Relaxed structures from a DFT study of these cases:
- an N dangling bond (backed by two Si) with added H near the interface of nitrided SiO2 on Si0.75Ge0.25(110) strained to Si
- an N dangling bond (backed by two Si) near the interface of nitrided SiO2 on Si0.75Ge0.25(110) strained to Si

They can include metastable forms and reference structures, such as a clean host or a free molecule. Learned potentials proposed many of the starting structures, and made any amorphous part.

A periodic cell (Ge24H5N8O68Si131, net moment 1 μB), relaxed in HSE06:
236
Lattice="10.8886 0 0 0 11.5491 0 -0.7137 -0.4219 31.6983" pbc="T T T"
Si 1.353 7.78 0.53
Si 2.518 5.647 0.692
Si 7.752 1.772 0.879
Si 7.963 5.513 0.936
Si 6.697 7.493 0.92
Si 2.816 9.545 0.899
Si 6.548 11.336 0.944
Si 7.968 9.453 1.045
Si 1.247 11.353 1.013
Si 2.344 1.893 1.087
Si 1.067 3.861 1.111
Si 6.513 3.7 1.162
Ge 10.799 7.608 2.625
Si 9.31 1.783 2.724
Si 3.776 5.727 2.751
Si 9.318 5.698 2.838
Si 3.789 1.748 2.942
Ge 5.31 7.536 2.875
Si 3.962 9.5 2.909
Si 9.352 9.515 2.915
Si 5.225 11.431 2.889
Si 10.716 11.422 2.903
Ge 5.1 3.749 3.018
Si 10.592 3.757 2.961
Si 7.949 1.809 4.687
Si 2.497 5.677 4.73
Si 1.133 7.569 4.734
Si 1.144 3.76 4.809
Si 6.628 3.755 4.846
Si 7.987 5.684 4.794
Ge 2.518 9.497 4.812
Si 6.588 11.462 4.798
Ge 2.469 1.786 4.895
Si 6.605 7.553 4.867
Ge 7.97 9.505 4.858
Si 1.092 11.411 4.865
Ge 9.282 1.789 6.693
Si 3.888 5.658 6.665
Si 9.326 5.699 6.721
Si 10.684 7.602 6.7
Ge 3.914 1.817 6.842
Si 5.288 3.767 6.767
Ge 10.701 3.761 6.774
Si 5.235 7.583 6.766
Si 3.902 9.51 6.773
Si 9.316 9.496 6.82
Si 5.282 11.411 6.768
Si 10.659 11.396 6.777
Ge 2.525 5.666 8.644
Si 1.143 7.613 8.646
Si 7.945 1.8 8.687
Si 1.159 3.714 8.737
Si 6.601 3.719 8.695
Ge 7.959 5.676 8.678
Si 6.569 7.613 8.711
Si 2.544 9.489 8.693
Si 7.963 9.505 8.74
Ge 1.155 11.431 8.721
Si 6.614 11.422 8.709
Si 2.524 1.828 8.779
Si 9.307 1.796 10.617
Ge 5.232 3.74 10.647
Si 3.884 5.698 10.603
Si -0.166 7.638 10.62
Si 5.237 7.598 10.644
Si -0.22 -0.116 10.677
Ge 5.226 -0.128 10.679
Si 3.837 1.81 10.711
Si -0.185 3.686 10.651
Ge 9.373 5.67 10.661
Si 3.846 9.474 10.65
Si 9.324 9.515 10.662
Si 7.946 1.797 12.538
Ge 2.487 5.678 12.533
Si 1.172 -0.124 12.578
Si 1.148 3.692 12.579
Si 6.6 3.695 12.592
Ge 7.94 5.668 12.639
Si 1.122 7.639 12.59
Si 6.552 7.604 12.587
Si 2.53 9.517 12.595
Ge 7.966 9.514 12.643
Si 6.586 -0.091 12.661
Si 2.526 1.786 12.661
Ge -0.171 -0.149 14.548
Ge 9.286 1.805 14.504
Si -0.234 3.749 14.466
Si 5.235 3.669 14.486
Ge 3.932 5.658 14.493
Si -0.218 7.601 14.536
Si 5.26 7.65 14.53
Si 3.901 9.561 14.52
Si 5.292 -0.115 14.646
Si 3.867 1.766 14.62
Si 9.341 5.673 14.572
Si 9.314 9.495 14.627
Si 1.11 3.728 16.351
Si 6.535 3.696 16.403
Si 2.498 5.598 16.372
Ge 1.277 7.624 16.405
Si 6.665 7.671 16.417
Si 2.427 1.818 16.51
Ge 7.927 1.789 16.529
Ge 7.909 5.649 16.503
Si 2.586 9.601 16.454
Si 1.111 -0.127 16.558
Si 8.073 9.522 16.633
Si 6.582 -0.197 16.672
Si 3.921 5.646 18.181
Si 5.216 7.57 18.208
Si 5.208 3.72 18.303
Si -0.159 3.784 18.291
Si 9.442 5.713 18.312
Si 3.745 1.788 18.447
Si 9.347 1.878 18.435
Si -0.009 7.52 18.374
Si -0.245 -0.06 18.527
Si 3.799 9.388 18.456
Si 5.07 -0.101 18.556
Si 9.48 9.395 18.595
O 0.944 3.987 19.513
O 6.328 4.009 19.512
O 3.196 5.858 19.643
O 2.74 8.915 19.643
H 8.494 1.937 19.654
O 5.955 7.461 19.669
O 0.721 0.241 19.822
O 9.068 5.938 19.925
N 0.652 7.108 19.979
O 8.624 9.057 19.967
O 5.621 0.408 20.078
N 3.159 1.421 20.105
Si 1.858 8.082 20.743
Si 1.662 1.058 20.842
Si 4.615 1.296 21.043
Si 10.286 6.354 20.952
Si 1.05 3.928 21.136
Si 5.997 4.045 21.106
Si 3.447 5.697 21.236
Si 5.919 7.144 21.247
O 4.952 2.852 21.319
O 0.9 2.354 21.481
N 5.191 5.557 21.52
Si 8.542 8.479 21.486
O 1.118 9.248 21.602
O 2.512 4.439 21.652
O 7.423 7.34 21.724
N -0.218 4.899 21.813
O 7.329 3.573 21.912
N 2.83 7.177 21.9
O 9.833 7.589 21.909
O 2.005 0.124 22.1
O 5.144 8.306 22.074
O 8.299 9.783 22.381
O 4.679 0.671 22.524
O 8.25 0.928 22.535
Si 1.722 10.231 22.725
Si 7.81 2.444 22.997
Si 3.817 8.14 22.981
O 3.096 9.557 23.249
Si 8.056 11.046 23.332
Si 10.01 4.525 23.375
O 9.178 3.122 23.564
Si 5.525 0.771 23.9
O 6.489 2.119 23.942
O 8.984 5.674 23.861
O 0.691 10.424 23.916
O 6.552 11.063 23.938
O 0.472 4.495 24.28
H 2.056 2.099 24.41
O 4.247 7.59 24.445
O 9.076 10.877 24.562
O 6.753 6.85 24.745
O 4.441 0.676 25.106
Si -0.327 10.623 25.121
Si 8.161 6.163 25.171
Si 5.332 7.002 25.498
O 0.79 6.822 25.634
Si 0.922 5.19 25.659
O 4.8 5.555 25.919
O 9.048 7.295 25.901
O 0.057 0.398 25.972
O 2.389 4.644 26.07
H 7.883 5.029 26.06
O -0.212 9.303 26.055
Si -0.37 7.726 26.374
Si 4.156 -0.055 26.523
O 5.008 10.148 26.544
O -0.235 4.744 26.701
Si 3.824 4.712 26.852
O 5.548 7.76 26.925
O 2.635 11.055 26.928
O 4.658 3.335 27.073
Si -0.42 0.792 27.463
O 8.985 0.148 27.616
O 4.713 0.857 27.719
O -0.435 2.371 27.72
Si 5.636 9.188 27.665
O 7.162 9.667 27.897
O -0.271 7.475 27.969
Si -0.179 3.92 28.07
Si 4.846 2.329 28.328
O 3.564 5.35 28.322
Si 1.919 10.73 28.36
O 0.637 0.14 28.509
O 1.509 9.19 28.621
Si 8.216 10.665 28.59
O 1.272 4.16 28.713
O 9.618 4.531 29.092
O 4.818 9.22 29.092
O 6.198 2.296 29.213
Si 0.7 7.89 29.185
O 3.639 2.729 29.305
O 9.356 9.745 29.264
Si 2.315 5.22 29.354
O 1.747 6.712 29.482
O 2.979 11.052 29.558
O 7.446 0.006 29.694
O 8.597 2.399 30.013
Si 7.258 1.534 30.201
Si 4.01 10.009 30.274
Si 9.137 3.844 30.47
H 2.693 0.989 30.734
N -0.091 8.042 30.723
Si 9.686 9.353 30.789
Si 3.426 3.111 30.858
N 2.644 4.657 30.941
O 8.091 4.812 31.228
O 4.99 10.878 31.214
O 3.128 9.077 31.273
N 2.611 1.741 31.41
O -0.508 3.511 31.417
H 5.091 7.119 31.427
O 4.868 3.346 31.521
O 8.3 8.942 31.479
O -0.558 10.669 31.492

A periodic cell (Ge24H5N8O68Si131, charge -1), relaxed in HSE06:
236
Lattice="10.8886 0 0 0 11.5491 0 -0.7137 -0.4219 31.6983" pbc="T T T"
Si 1.264 7.722 0.569
Si 2.366 5.572 0.689
Si 7.706 1.76 0.841
Si 2.787 9.477 0.88
Si 2.31 1.856 1.04
Si 0.908 3.743 1.003
Si 7.95 5.56 0.963
Si 6.635 7.495 0.953
Si 1.23 11.297 0.967
Si 6.5 11.337 0.986
Si 6.519 3.716 1.129
Si 7.9 9.454 1.095
Si 9.266 1.748 2.696
Si 3.663 5.671 2.745
Ge 10.765 7.586 2.671
Si 3.721 1.739 2.933
Si 10.549 3.717 2.942
Si 9.293 5.676 2.869
Ge 5.21 7.492 2.871
Si 3.892 9.474 2.915
Si 9.331 9.5 2.926
Si 5.146 11.415 2.899
Si 10.704 11.406 2.879
Ge 5.054 3.734 2.966
Si 7.906 1.783 4.662
Si 1.097 3.737 4.8
Si 6.582 3.732 4.812
Si 2.45 5.65 4.753
Si 7.944 5.66 4.801
Si 6.551 7.524 4.846
Si 1.1 7.551 4.764
Ge 2.477 9.483 4.828
Ge 7.919 9.485 4.847
Si 6.535 11.444 4.792
Ge 2.433 1.777 4.902
Si 1.058 11.4 4.857
Ge 9.241 1.774 6.675
Si 3.864 5.641 6.666
Si 9.289 5.685 6.725
Si 10.646 7.589 6.713
Ge 3.888 1.805 6.841
Ge 10.661 3.745 6.766
Si 5.265 3.75 6.751
Si 5.208 7.569 6.762
Si 3.877 9.498 6.775
Si 9.276 9.484 6.81
Si 5.256 11.399 6.773
Si 10.623 11.385 6.764
Ge 2.504 5.658 8.642
Si 1.122 7.607 8.646
Si 7.927 1.793 8.681
Si 1.136 3.706 8.724
Si 6.582 3.711 8.679
Ge 7.937 5.669 8.684
Si 6.55 7.607 8.704
Si 2.524 9.482 8.693
Si 7.944 9.5 8.74
Ge 1.131 11.424 8.707
Si 6.595 11.417 8.709
Si 2.503 1.821 8.778
Si 9.301 1.796 10.607
Si -0.191 3.686 10.647
Ge 5.223 3.738 10.634
Si 3.874 5.698 10.594
Si -0.173 7.638 10.621
Si 5.227 7.598 10.637
Si 3.837 9.475 10.645
Si -0.225 -0.116 10.671
Ge 5.216 -0.126 10.681
Si 3.825 1.811 10.709
Ge 9.365 5.669 10.659
Si 9.317 9.516 10.656
Si 7.952 1.803 12.532
Ge 2.489 5.684 12.528
Si 1.176 -0.116 12.57
Si 1.151 3.697 12.572
Si 6.603 3.7 12.573
Ge 7.945 5.673 12.639
Si 1.125 7.646 12.584
Si 6.557 7.61 12.573
Si 2.533 9.525 12.592
Ge 7.97 9.523 12.639
Si 6.588 -0.082 12.658
Si 2.53 1.793 12.666
Ge -0.151 -0.135 14.547
Ge 9.301 1.815 14.496
Si 5.25 3.678 14.469
Si -0.218 3.759 14.464
Ge 3.949 5.669 14.479
Si -0.207 7.615 14.529
Si 5.275 7.664 14.516
Si 3.918 9.577 14.508
Si 5.309 -0.099 14.649
Si 3.88 1.779 14.626
Si 9.357 5.683 14.569
Si 9.33 9.513 14.618
Si 1.139 3.74 16.344
Si 6.56 3.708 16.378
Si 2.52 5.616 16.357
Ge 1.306 7.646 16.383
Si 6.698 7.693 16.389
Si 2.62 9.62 16.445
Si 2.465 1.836 16.536
Ge 7.956 1.805 16.526
Ge 7.933 5.664 16.502
Si 1.143 -0.107 16.555
Si 8.101 9.55 16.625
Si 6.602 -0.175 16.68
Si 3.962 5.67 18.148
Si 5.266 7.591 18.183
Si 5.24 3.741 18.277
Si -0.122 3.815 18.288
Si 9.479 5.745 18.305
Si 9.384 1.908 18.431
Si 0.029 7.555 18.351
Si 3.849 9.412 18.442
Si -0.195 -0.024 18.534
Si 3.782 1.809 18.489
Si 5.108 -0.079 18.585
Si 9.525 9.432 18.579
O 6.395 4.065 19.437
O 0.992 4.023 19.496
H 8.524 1.961 19.643
O 3.25 5.881 19.61
O 6.054 7.469 19.615
O 2.779 8.952 19.613
O 0.787 0.29 19.811
O 9.127 5.968 19.919
N 0.704 7.153 19.944
O 8.674 9.082 19.942
O 5.661 0.402 20.106
N 3.221 1.447 20.154
Si 1.908 8.12 20.724
Si 1.708 1.092 20.87
Si 10.354 6.4 20.932
Si 6.11 4.084 21.044
Si 4.691 1.325 21.094
Si 1.123 3.973 21.121
Si 3.526 5.722 21.201
Si 6 7.175 21.201
O 5.074 2.887 21.256
O 0.948 2.405 21.471
N 5.277 5.587 21.467
Si 8.617 8.53 21.476
O 2.602 4.456 21.614
O 1.178 9.284 21.589
O 7.492 7.397 21.707
O 7.489 3.631 21.776
N -0.114 4.973 21.802
N 2.891 7.199 21.85
O 9.904 7.631 21.887
O 5.2 8.34 21.989
O 1.987 0.165 22.145
O 8.435 0.991 22.432
O 8.43 9.845 22.352
O 4.761 0.777 22.591
Si 1.777 10.246 22.745
Si 7.98 2.509 22.881
Si 3.885 8.17 22.914
O 3.192 9.595 23.162
Si 8.201 11.138 23.278
Si 10.109 4.61 23.366
O 9.329 3.185 23.478
O 6.689 2.245 23.826
O 9.039 5.725 23.843
O 6.701 11.177 23.847
Si 5.698 0.916 23.948
O 0.779 10.324 23.973
O 0.553 4.583 24.287
O 4.291 7.583 24.356
O 9.213 10.973 24.513
O 6.777 6.873 24.749
H 2.834 -0.02 25.095
Si 8.18 6.166 25.157
Si -0.242 10.63 25.16
O 4.861 0.977 25.267
Si 5.349 7.096 25.486
Si 0.96 5.217 25.709
O 0.796 6.844 25.706
O 9.05 7.271 25.939
O 0.157 0.398 26.018
H 7.898 4.991 25.989
O 4.823 5.685 26.017
O 2.432 4.7 26.115
O -0.26 9.311 26.107
Si 3.753 -0.011 26.242
Si -0.382 7.734 26.427
O 4.975 10.49 26.615
O -0.202 4.693 26.714
O 5.493 8.001 26.809
Si 3.855 4.803 26.919
O 4.713 3.454 27.149
O 2.556 10.495 27.086
Si -0.361 0.762 27.506
O 3.686 1.101 27.47
O 9.05 0.09 27.602
Si 5.541 9.406 27.611
O -0.461 2.341 27.798
O 7.096 9.778 27.9
O -0.304 7.436 28.014
Si -0.174 3.892 28.102
Si 4.509 2.236 28.199
O 3.521 5.452 28.376
Si 1.873 10.614 28.494
O 0.652 0.133 28.59
Si 8.24 10.655 28.587
O 1.267 4.139 28.755
O 5.81 1.701 29.032
O 1.334 9.173 29.006
O 9.639 4.531 29.131
O 4.783 9.269 29.08
O 3.548 2.884 29.316
Si 0.569 7.807 29.311
O 9.299 9.636 29.264
Si 2.295 5.202 29.407
O 1.628 6.644 29.62
O 2.913 11.028 29.706
O 7.643 0.031 29.769
O 8.018 2.722 29.831
Si 7.025 1.482 30.102
Si 3.996 9.986 30.307
Si 8.959 3.872 30.433
H 2.783 0.984 30.773
N -0.289 7.903 30.82
Si 9.578 9.287 30.807
Si 3.44 3.135 30.885
N 2.619 4.649 31.012
O 5.004 10.847 31.235
O 8.138 4.983 31.279
O 3.189 9.006 31.343
O 10.078 3.202 31.394
O 4.938 3.37 31.44
H 5.079 7.104 31.427
N 2.699 1.731 31.464
O 8.159 8.972 31.482
O -0.615 10.586 31.497

A periodic cell (Ge24H4N8O68Si131), relaxed in r2SCAN:
235
Lattice="10.8886 0 0 0 11.5491 0 -0.7137 -0.4219 31.6983" pbc="T T T"
Si 1.334 7.777 0.574
Si 2.421 5.625 0.708
Si 7.769 1.776 0.831
Si 6.692 7.512 0.92
Si 2.834 9.532 0.897
Si 0.987 3.781 1.031
Si 8.005 5.568 0.959
Si 7.958 9.483 1.032
Si 1.292 11.36 1.022
Si 6.546 11.364 0.965
Si 2.39 1.896 1.057
Si 6.576 3.731 1.145
Si 9.313 1.774 2.706
Ge 10.801 7.62 2.655
Si 3.729 5.701 2.751
Si 3.791 1.763 2.943
Si 10.596 3.743 2.946
Si 9.34 5.703 2.864
Ge 5.277 7.52 2.855
Si 3.959 9.501 2.914
Si 9.359 9.528 2.898
Si 5.215 11.437 2.898
Si 10.741 11.432 2.907
Ge 5.113 3.756 2.977
Si 7.944 1.804 4.672
Si 2.488 5.671 4.748
Si 1.136 3.753 4.806
Si 6.621 3.753 4.828
Si 7.984 5.68 4.798
Si 6.592 7.544 4.843
Si 1.136 7.574 4.752
Ge 2.519 9.499 4.818
Ge 7.961 9.501 4.835
Si 6.583 11.46 4.8
Ge 2.471 1.793 4.895
Si 1.1 11.416 4.875
Ge 9.274 1.787 6.685
Si 3.885 5.654 6.672
Si 9.319 5.694 6.728
Si 10.676 7.599 6.707
Ge 3.91 1.814 6.841
Si 5.284 3.761 6.757
Ge 10.691 3.756 6.767
Si 5.233 7.579 6.755
Si 3.899 9.507 6.774
Si 9.305 9.493 6.805
Si 5.277 11.409 6.769
Si 10.651 11.396 6.774
Ge 2.517 5.659 8.645
Si 7.938 1.796 8.681
Si 1.151 3.709 8.729
Si 6.595 3.715 8.689
Ge 7.951 5.669 8.681
Si 1.136 7.607 8.65
Si 6.564 7.606 8.702
Si 2.534 9.486 8.691
Si 7.956 9.5 8.732
Ge 1.144 11.426 8.719
Si 6.608 11.419 8.709
Si 2.515 1.822 8.774
Si 9.3 1.792 10.614
Si -0.194 3.683 10.645
Ge 5.225 3.733 10.641
Si 3.876 5.689 10.601
Si -0.177 7.629 10.622
Si 5.227 7.592 10.632
Si 3.839 9.471 10.646
Si -0.228 -0.122 10.674
Ge 5.218 -0.132 10.676
Si 3.83 1.804 10.706
Ge 9.362 5.663 10.661
Si 9.316 9.508 10.657
Si 7.938 1.789 12.539
Ge 2.478 5.668 12.528
Si 1.161 -0.129 12.576
Si 1.137 3.688 12.575
Si 6.589 3.689 12.589
Ge 7.929 5.661 12.636
Si 1.115 7.628 12.588
Si 6.545 7.596 12.572
Si 2.518 9.511 12.589
Ge 7.957 9.507 12.638
Si 6.577 -0.099 12.656
Si 2.516 1.781 12.656
Ge -0.18 -0.158 14.547
Ge 9.278 1.795 14.505
Si -0.248 3.741 14.462
Si 5.221 3.663 14.484
Ge 3.918 5.65 14.487
Si -0.227 7.591 14.534
Si 5.245 7.64 14.509
Si 3.889 9.553 14.513
Si 5.279 -0.121 14.639
Si 3.852 1.761 14.619
Si 9.328 5.665 14.57
Si 9.307 9.488 14.621
Si 1.09 3.723 16.35
Si 6.522 3.687 16.401
Si 2.485 5.589 16.366
Ge 1.262 7.613 16.407
Si 6.652 7.665 16.388
Si 2.406 1.811 16.51
Ge 7.921 1.786 16.529
Ge 7.888 5.641 16.497
Si 2.584 9.583 16.454
Si 1.101 -0.144 16.558
Si 8.062 9.516 16.626
Si 6.576 -0.199 16.66
Si 3.915 5.633 18.167
Si 5.227 7.548 18.189
Si 5.202 3.707 18.308
Si -0.18 3.785 18.294
Si 9.4 5.702 18.316
Si 3.726 1.78 18.442
Si 9.332 1.872 18.444
Si -0.042 7.504 18.359
Si -0.26 -0.071 18.527
Si 5.068 -0.103 18.541
Si 3.808 9.373 18.456
Si 9.46 9.387 18.597
O 0.93 4.011 19.511
O 6.319 3.985 19.529
O 3.183 5.852 19.626
O 6.047 7.38 19.608
O 2.711 8.91 19.613
H 8.475 1.929 19.662
O 0.714 0.233 19.819
O 9.034 5.925 19.936
N 0.62 7.092 19.965
O 8.607 9.044 19.974
O 5.634 0.434 20.051
N 3.147 1.411 20.11
Si 1.817 8.085 20.711
Si 1.64 1.066 20.841
Si 4.614 1.291 21.033
Si 10.264 6.34 20.955
Si 1.031 3.936 21.136
Si 5.981 4.039 21.124
Si 3.429 5.701 21.222
Si 5.931 7.138 21.198
O 4.933 2.846 21.352
O 0.869 2.362 21.468
N 5.178 5.565 21.514
Si 8.547 8.479 21.501
O 2.5 4.439 21.648
O 1.079 9.269 21.552
N -0.236 4.895 21.829
O 7.406 7.361 21.758
O 7.31 3.574 21.947
N 2.791 7.183 21.865
O 9.83 7.576 21.92
O 5.105 8.345 21.91
O 1.94 0.159 22.13
O 8.367 9.791 22.4
O 4.69 0.61 22.486
O 8.273 0.933 22.569
Si 1.688 10.235 22.691
Si 3.807 8.181 22.865
Si 7.798 2.442 23.034
O 3.101 9.599 23.148
Si 10.006 4.544 23.408
Si 8.092 11.043 23.357
O 9.157 3.145 23.614
Si 5.518 0.694 23.875
O 6.458 2.067 23.95
O 8.976 5.705 23.871
O 0.677 10.333 23.914
O 6.571 11.007 23.928
O 0.48 4.536 24.306
O 4.259 7.637 24.313
O 9.094 10.89 24.608
O 6.776 6.997 24.733
O 4.391 0.507 25.027
Si -0.295 10.63 25.139
Si 8.153 6.245 25.163
Si 5.338 7.22 25.438
Si 0.961 5.233 25.683
O 0.798 6.865 25.671
O 0.152 0.44 25.914
O 9.063 7.361 25.889
O 4.843 5.83 26.04
O 2.464 4.752 26.07
H 7.831 5.13 26.061
O -0.186 9.353 26.143
Si -0.364 7.763 26.415
Si 4.042 0.013 26.528
O -0.171 4.741 26.737
O 5.431 8.238 26.692
O 2.726 10.632 26.842
Si 3.876 4.907 26.898
O 4.8 3.587 27.133
O 5.34 10.803 27.082
Si -0.305 0.792 27.429
O 3.804 1.297 27.444
O 9.107 0.12 27.575
Si 5.757 9.403 27.749
O -0.377 2.356 27.774
O -0.319 7.457 28.005
O 7.351 9.56 27.956
Si -0.111 3.913 28.108
Si 4.63 2.414 28.237
Si 1.99 10.592 28.315
O 0.789 0.111 28.415
O 3.544 5.524 28.362
Si 8.367 10.647 28.581
O 1.344 4.133 28.738
O 1.503 9.112 28.71
O 5.913 1.83 29.03
O 9.712 4.547 29.145
Si 0.63 7.851 29.249
O 4.959 9.179 29.172
O 3.624 2.995 29.325
O 9.528 9.774 29.274
Si 2.333 5.229 29.407
O 3.075 10.986 29.476
O 1.636 6.656 29.587
O 7.604 -0.006 29.687
O 8.197 2.647 29.807
Si 7.119 1.485 30.098
Si 4.07 9.982 30.288
Si 9.052 3.853 30.442
H 2.832 1.032 30.734
N -0.144 8.028 30.792
Si 9.692 9.379 30.825
Si 3.488 3.193 30.907
N 2.663 4.701 31.016
O 4.996 10.915 31.226
O 8.179 4.939 31.265
O 3.168 9.062 31.283
N 2.732 1.769 31.427
O -0.699 3.213 31.397
H 5.113 7.107 31.406
O 8.243 9.024 31.419
O 4.985 3.41 31.458
O -0.561 10.689 31.542
